Relaxed crystal structures

Ru2TiSi (Fm-3m), relaxed in r2SCAN:
{"group": "Fm-3m", "cell": {"a": 5.96}, "sites": [["Ru", "8c", 0.25, 0.25, 0.25], ["Ti", "4a", 0, 0, 0], ["Si", "4b", 0.5, 0.5, 0.5]]}

Ti3Ta2B6 (Cmmm), relaxed in r2SCAN:
{"group": "Cmmm", "cell": {"a": 3.067, "b": 22.471, "c": 3.267}, "sites": [["Ti", "2a", 0, 0, 0], ["Ti", "4i", 0, 0.3873, 0], ["Ta", "4j", 0, 0.1926, 0.5], ["B", "4i", 0, 0.2726, 0], ["B", "4j", 0, 0.0802, 0.5], ["B", "4j", 0, 0.461, 0.5]]}

Ti2NbGa (Cmcm), relaxed in r2SCAN:
{"group": "Cmcm", "cell": {"a": 6.038, "b": 9.35, "c": 4.639}, "sites": [["Ti", "8g", 0.2348, 0.1003, 0.25], ["Nb", "4c", 0, 0.3648, 0.25], ["Ga", "4c", 0, 0.8378, 0.25]]}

ScTiN2 (C2/m), relaxed in r2SCAN:
{"group": "C2/m", "cell": {"a": 10.2, "b": 3.076, "c": 5.342, "beta": 100.15}, "sites": [["Sc", "4i", 0.3743, 0, 0.1252], ["Ti", "4i", 0.1236, 0, 0.3796], ["N", "2a", 0, 0, 0], ["N", "4i", 0.2523, 0, 0.7355], ["N", "2d", 0, 0.5, 0.5]]}
